Sc3PdN (I4/mcm)

Sc3PdN was modelled from Sc3PdO (I4/mcm; itself a constructed crystal) by replacing O by N.

The geometry is from r2SCAN (our DFT code, 500 eV cutoff) under symmetry constraints. Single-point runs followed with the hybrid HSE06 (our DFT code). Values from PBEsol (our DFT code) and the machine-learned potential MACE-MPA-0 follow a separate relaxation.

Computing times, on virtual CPUs of a shared AMD EPYC server
Method | k-points | One run
r2SCAN (our DFT code) | 7×7×7 | 62 s on 1 CPU
r2SCAN (VASP) | 7×7×7 | not given
PBEsol (our DFT code) | 7×7×7 | 34 s on 1 CPU
r2SCAN+rVV10 (VASP) | 7×7×7 | not given
SCAN+rVV10 (VASP) | 7×7×7 | not given
HSE06 (our DFT code) | 7×7×7 | 48 s on 8 CPUs
HISS (our DFT code) | 7×7×7 | 82 s on 8 CPUs
MACE-MPA-0 | n/a | under 1 s on 1 CPU
One run is the wall time to compute the 10-atom cell from scratch, at fixed geometry with those k-points, plus any analysis of its bands, orbitals and charges, which differs between methods.

HSE06 tends to make a metal's bands too wide and its moments too large, so a GGA is often nearer to measurement. The density of states is a broadened average over interpolated bands, and can be 20% or more from the value at the Fermi level itself.

Property | r2SCAN | HSE06 | PBEsol | MACE-MPA-0
Formation energy (eV/atom) | −1.265 | n/a | −1.203 | −1.142
Volume per atom (Å³) | 16.61 | n/a | 16.18 | 16.77
Density of states at E_F (states/eV per atom) | 0.98 | 0.72 | 1.07 | n/a
Highest phonon at Γ (cm⁻¹) | n/a | n/a | 480 | 385

It has no band gap in r2SCAN, and the states at the Fermi level are mainly Sc d. It has none in HSE06 or HISS either.

At 0 K, PBEsol finds it unstable, with imaginary vibration at the zone centre (down to 33i cm⁻¹).

data_Sc3PdN
_symmetry_space_group_name_H-M 'I4/mcm'
_symmetry_Int_Tables_number 140
_cell_length_a 6.153
_cell_length_b 6.153
_cell_length_c 8.772
_cell_angle_alpha 90
_cell_angle_beta 90
_cell_angle_gamma 90
loop_
_atom_site_label
_atom_site_fract_x
_atom_site_fract_y
_atom_site_fract_z
N1 0 0 0
Sc1 0 0 0.25
Sc2 0.3057 0.1943 0
Pd1 0 0.5 0.25